Relaxed structures: I4/mcm Zr2Ni(110) on Fm-3m Au(111)

4 cells of Zr2Ni(110) on 13 of Au(111), with [1-11] along [3-41]; the film is strained by +0.1% and −0.5% in the plane and +0.4% along its normal. The learned potential PET-MAD placed the film on the substrate, for up to three pairs of terminations. DFT then relaxed up to 6 Å on each side of the interface, with the rest of the substrate held and the rest of the film rigid, and the same atoms of each slab alone.

The interface (65 Au, 24 Ni and 48 Zr atoms), relaxed in r2SCAN+rVV10:
137
Lattice="-2.9074 10.0714 0 -7.2684 -7.5535 0 0 0 38.4" pbc="T T F"
Au -7.267 -5.878 7.149
Au -5.813 -3.36 7.149
Au -7.267 -0.842 7.149
Au -4.359 -0.842 7.149
Au -1.452 -0.842 7.149
Au -8.721 1.676 7.149
Au -5.813 1.676 7.149
Au -2.906 1.676 7.149
Au -7.267 4.194 7.149
Au -4.359 4.194 7.149
Au -1.452 4.194 7.149
Au -5.813 6.711 7.149
Au -2.906 6.711 7.149
Au -5.814 -5.04 9.577
Au -7.268 -2.522 9.577
Au -4.361 -2.522 9.577
Au -8.722 -0.004 9.577
Au -5.814 -0.004 9.577
Au -2.907 -0.004 9.577
Au -7.268 2.514 9.577
Au -4.361 2.514 9.577
Au -1.454 2.514 9.577
Au -5.814 5.032 9.577
Au -2.907 5.032 9.577
Au -4.361 7.549 9.577
Au -2.907 10.067 9.577
Au -7.268 -4.196 11.948
Au -4.361 -4.196 11.948
Au -8.722 -1.679 11.948
Au -5.815 -1.679 11.948
Au -2.907 -1.679 11.948
Au -7.268 0.839 11.948
Au -4.361 0.839 11.948
Au -1.454 0.839 11.948
Au -8.722 3.357 11.948
Au -5.815 3.357 11.948
Au -2.907 3.357 11.948
Au -4.361 5.875 11.948
Au -2.907 8.393 11.948
Au -7.281 4.287 14.209
Au -2.854 6.642 14.211
Au -5.861 -3.259 14.284
Au -4.36 -0.788 14.317
Au -2.879 1.608 14.297
Au -1.371 4.103 14.286
Au -4.373 4.195 14.31
Au -5.775 6.715 14.321
Au -7.316 -0.792 14.444
Au -1.395 -0.836 14.4
Au -5.873 1.665 14.356
Au -7.187 -5.929 14.465
Au -8.725 1.667 14.592
Au -4.763 -4.143 16.597
Au -2.986 -1.8 16.606
Au -4.367 2.561 16.566
Au -2.601 4.889 16.572
Au -5.785 -1.363 16.723
Au -1.542 2.145 16.713
Au -7.077 3.166 16.652
Au -3.219 7.627 16.684
Au -7.803 0.562 17.38
Au -9.763 2.686 17.369
Au -5.145 5.379 17.872
Au -7.318 -3.387 18.006
Au -3.696 0.383 18.11
Zr -4.382 -2.645 19.043
Zr -2.995 3.376 19.028
Zr -8.063 4.495 19.006
Zr -2.253 6.292 19.023
Zr -5.871 2.367 19.065
Zr -4.421 8.412 19.106
Zr -6.44 -0.669 19.425
Zr -0.979 1.366 19.416
Zr -8.784 1.615 20.116
Zr -5.15 5.391 20.586
Zr -7.329 -3.429 20.738
Zr -3.705 0.361 20.825
Ni -6.587 -5.975 21.343
Ni -4.761 -4.097 21.302
Ni -2.934 -2.193 21.309
Ni -4.46 2.907 21.291
Ni -2.629 4.805 21.309
Ni -8.077 -0.87 21.357
Ni -1.115 -0.28 21.379
Ni -6.278 0.993 21.368
Zr -7.018 3.455 22.046
Zr -3.279 7.323 22.062
Zr -5.444 -1.623 22.259
Zr -1.951 2.331 22.259
Zr -7.688 0.562 23.636
Zr -9.87 2.663 23.633
Zr -6.261 -4.461 23.697
Zr -8.397 -2.388 23.698
Zr -2.603 -0.679 23.707
Zr -4.786 1.387 23.709
Zr -4.091 4.383 23.669
Zr -6.209 6.393 23.67
Zr -5.512 -1.535 25.183
Zr -1.878 2.242 25.183
Zr -6.966 3.501 25.183
Zr -3.332 7.277 25.183
Ni -6.604 -5.942 25.972
Ni -4.787 -4.055 25.974
Ni -2.97 -2.166 25.972
Ni -8.058 -0.907 25.972
Ni -1.153 -0.278 25.974
Ni -6.24 0.981 25.974
Ni -4.424 2.87 25.972
Ni -2.606 4.758 25.974
Zr -7.329 -3.423 26.773
Zr -3.695 0.354 26.773
Zr -8.783 1.613 26.773
Zr -5.149 5.389 26.773
Zr -4.444 -2.568 28.305
Zr -6.588 -0.506 28.306
Zr -0.809 1.209 28.305
Zr -5.897 2.468 28.305
Zr -2.954 3.271 28.306
Zr -8.042 4.53 28.306
Zr -2.263 6.245 28.305
Zr -4.407 8.307 28.306
Zr -7.334 -3.421 29.724
Zr -3.699 0.355 29.724
Zr -8.787 1.614 29.724
Zr -5.153 5.391 29.724
Ni -6.604 -5.941 30.565
Ni -4.79 -4.053 30.564
Ni -2.969 -2.164 30.565
Ni -8.057 -0.905 30.565
Ni -1.156 -0.276 30.564
Ni -6.244 0.983 30.564
Ni -4.423 2.872 30.565
Ni -2.61 4.76 30.564
Zr -5.512 -1.534 31.206
Zr -1.878 2.243 31.206
Zr -6.965 3.502 31.206
Zr -3.331 7.279 31.206

The strained slab of I4/mcm Zr2Ni(110) alone (24 Ni and 48 Zr atoms), relaxed in r2SCAN+rVV10:
72
Lattice="-2.9074 10.0714 0 -7.2684 -7.5535 0 0 0 25.6" pbc="T T F"
Zr -4.522 -2.538 6.863
Zr -6.5 -0.562 6.858
Zr -0.88 1.23 6.872
Zr -5.974 2.486 6.865
Zr -2.874 3.225 6.867
Zr -7.957 4.482 6.872
Zr -2.335 6.27 6.872
Zr -4.33 8.259 6.872
Zr -7.329 -3.438 8.071
Zr -3.696 0.342 8.065
Zr -8.779 1.593 8.065
Zr -5.151 5.378 8.066
Ni -6.602 -5.956 8.971
Ni -4.787 -4.067 8.99
Ni -2.968 -2.177 8.973
Ni -8.056 -0.921 8.973
Ni -1.151 -0.29 8.989
Ni -6.238 0.968 8.988
Ni -4.422 2.86 8.969
Ni -2.604 4.746 8.99
Zr -5.512 -1.548 9.762
Zr -1.879 2.229 9.767
Zr -6.965 3.486 9.767
Zr -3.332 7.264 9.77
Zr -6.257 -4.467 11.246
Zr -8.402 -2.405 11.247
Zr -2.624 -0.691 11.245
Zr -7.711 0.57 11.247
Zr -4.768 1.371 11.245
Zr -9.855 2.63 11.245
Zr -4.077 4.345 11.246
Zr -6.221 6.406 11.246
Zr -5.513 -1.548 12.753
Zr -1.879 2.229 12.753
Zr -6.967 3.488 12.753
Zr -3.333 7.265 12.753
Ni -6.605 -5.955 13.542
Ni -4.788 -4.067 13.544
Ni -2.971 -2.178 13.542
Ni -8.059 -0.919 13.542
Ni -1.154 -0.29 13.544
Ni -6.242 0.968 13.544
Ni -4.425 2.858 13.542
Ni -2.607 4.745 13.544
Zr -7.331 -3.436 14.343
Zr -3.696 0.341 14.343
Zr -8.784 1.6 14.343
Zr -5.15 5.377 14.343
Zr -4.445 -2.58 15.875
Zr -6.589 -0.518 15.876
Zr -0.81 1.197 15.875
Zr -5.898 2.456 15.875
Zr -2.955 3.258 15.876
Zr -8.043 4.517 15.876
Zr -2.264 6.232 15.875
Zr -4.409 8.294 15.876
Zr -7.335 -3.434 17.294
Zr -3.701 0.343 17.294
Zr -8.789 1.602 17.294
Zr -5.154 5.378 17.294
Ni -6.605 -5.953 18.135
Ni -4.791 -4.065 18.134
Ni -2.971 -2.176 18.135
Ni -8.059 -0.917 18.135
Ni -1.157 -0.289 18.134
Ni -6.245 0.97 18.134
Ni -4.424 2.859 18.135
Ni -2.611 4.747 18.134
Zr -5.513 -1.546 18.776
Zr -1.879 2.231 18.776
Zr -6.967 3.49 18.776
Zr -3.333 7.266 18.776

The interface (65 Au, 24 Ni and 48 Zr atoms), relaxed in r2SCAN+rVV10:
137
Lattice="-2.9074 10.0714 0 -7.2684 -7.5535 0 0 0 38.4" pbc="T T F"
Au -7.267 -5.878 7.338
Au -5.813 -3.36 7.338
Au -7.267 -0.842 7.338
Au -4.359 -0.842 7.338
Au -1.452 -0.842 7.338
Au -8.721 1.676 7.338
Au -5.813 1.676 7.338
Au -2.906 1.676 7.338
Au -7.267 4.194 7.338
Au -4.359 4.194 7.338
Au -1.452 4.194 7.338
Au -5.813 6.711 7.338
Au -2.906 6.711 7.338
Au -5.814 -5.04 9.766
Au -7.268 -2.522 9.766
Au -4.361 -2.522 9.766
Au -8.722 -0.004 9.766
Au -5.814 -0.004 9.766
Au -2.907 -0.004 9.766
Au -7.268 2.514 9.766
Au -4.361 2.514 9.766
Au -1.454 2.514 9.766
Au -5.814 5.032 9.766
Au -2.907 5.032 9.766
Au -4.361 7.549 9.766
Au -2.907 10.067 9.766
Au -7.268 -4.196 12.137
Au -4.361 -4.196 12.137
Au -8.722 -1.679 12.137
Au -5.815 -1.679 12.137
Au -2.907 -1.679 12.137
Au -7.268 0.839 12.137
Au -4.361 0.839 12.137
Au -1.454 0.839 12.137
Au -8.722 3.357 12.137
Au -5.815 3.357 12.137
Au -2.907 3.357 12.137
Au -4.361 5.875 12.137
Au -2.907 8.393 12.137
Au -5.721 -3.341 14.382
Au -1.57 4.131 14.405
Au -4.351 4.307 14.416
Au -2.86 6.78 14.44
Au -7.436 -5.934 14.476
Au -7.23 -0.845 14.511
Au -5.837 1.598 14.532
Au -8.794 1.714 14.512
Au -7.17 4.139 14.481
Au -4.339 -0.808 14.603
Au -1.486 -0.857 14.701
Au -5.825 6.774 14.665
Au -3 1.716 14.894
Au -5.845 -5.109 16.557
Au -7.346 -2.842 16.559
Au -4.832 3.054 16.747
Au -4.118 6.073 16.75
Au -8.652 -0.323 16.878
Au -7.567 2.323 16.892
Au -4.687 -2.408 17.106
Au -2.993 -0.249 17.127
Au -1.19 1.851 17.215
Au -3.22 9.082 17.688
Au -5.684 0.446 17.777
Au -2.351 4.392 17.93
Au -6.454 5.029 17.901
Zr -5.296 7.431 18.839
Zr -7.308 -1.558 19.014
Zr -3.573 2.089 18.962
Zr -8.902 3.576 18.968
Ni -8.087 1.007 19.368
Ni -6.231 2.838 19.439
Ni -2.658 6.686 19.439
Ni -6.644 -4.033 19.648
Ni -4.427 4.774 19.564
Ni -4.823 -2.129 19.709
Ni -2.985 -0.287 19.785
Ni -1.156 1.6 19.794
Zr -5.578 0.404 20.62
Zr -6.977 5.394 20.602
Zr -3.314 9.115 20.584
Zr -1.92 4.155 20.654
Zr -8.438 -0.475 21.924
Zr -7.73 2.47 21.896
Zr -4.815 3.304 21.917
Zr -4.086 6.24 21.895
Zr -6.971 -5.516 21.994
Zr -6.277 -2.559 21.982
Zr -3.361 -1.744 22.001
Zr -2.633 1.199 22.036
Zr -5.573 0.391 23.534
Zr -1.926 4.164 23.544
Zr -6.974 5.386 23.521
Zr -3.325 9.147 23.524
Ni -6.631 -4.041 24.28
Ni -4.814 -2.153 24.282
Ni -2.997 -0.264 24.28
Ni -8.085 0.995 24.28
Ni -1.18 1.624 24.282
Ni -6.268 2.882 24.282
Ni -4.451 4.772 24.28
Ni -2.634 6.659 24.282
Zr -7.356 -1.522 25.07
Zr -3.722 2.255 25.07
Zr -8.809 3.514 25.07
Zr -5.175 7.29 25.07
Zr -8.101 -4.446 26.588
Zr -5.164 -3.636 26.588
Zr -4.467 -0.669 26.588
Zr -1.529 0.141 26.588
Zr -9.555 0.59 26.588
Zr -6.617 1.4 26.588
Zr -5.921 4.367 26.588
Zr -2.983 5.177 26.588
Zr -7.36 -1.522 28.099
Zr -3.726 2.254 28.099
Zr -8.814 3.513 28.099
Zr -5.179 7.29 28.099
Ni -6.636 -4.036 28.872
Ni -4.819 -2.149 28.871
Ni -3.002 -0.26 28.872
Ni -8.089 0.999 28.872
Ni -1.185 1.628 28.871
Ni -6.273 2.887 28.871
Ni -4.455 4.776 28.872
Ni -2.639 6.664 28.871
Zr -5.548 0.369 29.826
Zr -1.914 4.146 29.826
Zr -7.002 5.405 29.826
Zr -3.368 9.182 29.826
Zr -6.929 -5.568 30.981
Zr -6.344 -2.497 30.995
Zr -3.295 -1.791 30.981
Zr -8.383 -0.533 30.981
Zr -2.71 1.28 30.995
Zr -7.797 2.539 30.995
Zr -4.749 3.244 30.981
Zr -4.163 6.316 30.995

The strained slab of I4/mcm Zr2Ni(110) alone (24 Ni and 48 Zr atoms), relaxed in r2SCAN+rVV10:
72
Lattice="-2.9074 10.0714 0 -7.2684 -7.5535 0 0 0 25.6" pbc="T T F"
Zr -7.364 -1.507 6.873
Zr -3.73 2.27 6.873
Zr -8.818 3.529 6.873
Zr -5.184 7.305 6.873
Ni -4.82 -2.136 7.441
Ni -1.186 1.641 7.441
Ni -6.274 2.899 7.441
Ni -2.64 6.676 7.441
Ni -6.638 -4.025 7.466
Ni -3.003 -0.248 7.466
Ni -8.091 1.011 7.466
Ni -4.457 4.788 7.466
Zr -5.547 0.381 8.338
Zr -1.913 4.158 8.338
Zr -7.001 5.417 8.338
Zr -3.367 9.194 8.338
Zr -6.989 -5.507 9.747
Zr -6.285 -2.543 9.747
Zr -3.355 -1.731 9.747
Zr -8.443 -0.472 9.747
Zr -2.651 1.234 9.747
Zr -7.739 2.493 9.747
Zr -4.809 3.305 9.747
Zr -4.105 6.269 9.747
Zr -5.547 0.38 11.298
Zr -1.913 4.157 11.298
Zr -7.001 5.416 11.298
Zr -3.367 9.193 11.298
Ni -6.638 -4.026 12.059
Ni -4.821 -2.139 12.061
Ni -3.004 -0.25 12.059
Ni -8.092 1.009 12.059
Ni -1.186 1.638 12.061
Ni -6.274 2.897 12.061
Ni -4.457 4.786 12.059
Ni -2.64 6.674 12.061
Zr -7.362 -1.508 12.849
Zr -3.728 2.269 12.849
Zr -8.816 3.528 12.849
Zr -5.182 7.305 12.849
Zr -8.108 -4.432 14.367
Zr -5.17 -3.622 14.367
Zr -4.473 -0.655 14.367
Zr -1.536 0.155 14.367
Zr -9.561 0.604 14.367
Zr -6.624 1.414 14.367
Zr -5.927 4.381 14.367
Zr -2.989 5.191 14.367
Zr -7.366 -1.508 15.878
Zr -3.732 2.269 15.878
Zr -8.82 3.528 15.878
Zr -5.186 7.304 15.878
Ni -6.642 -4.022 16.651
Ni -4.825 -2.135 16.65
Ni -3.008 -0.245 16.651
Ni -8.096 1.014 16.651
Ni -1.191 1.642 16.65
Ni -6.279 2.901 16.65
Ni -4.462 4.79 16.651
Ni -2.645 6.678 16.65
Zr -5.554 0.383 17.605
Zr -1.92 4.16 17.605
Zr -7.008 5.419 17.605
Zr -3.374 9.196 17.605
Zr -6.936 -5.554 18.76
Zr -6.35 -2.482 18.774
Zr -3.302 -1.777 18.76
Zr -8.389 -0.518 18.76
Zr -2.716 1.294 18.774
Zr -7.804 2.553 18.774
Zr -4.755 3.258 18.76
Zr -4.17 6.33 18.774
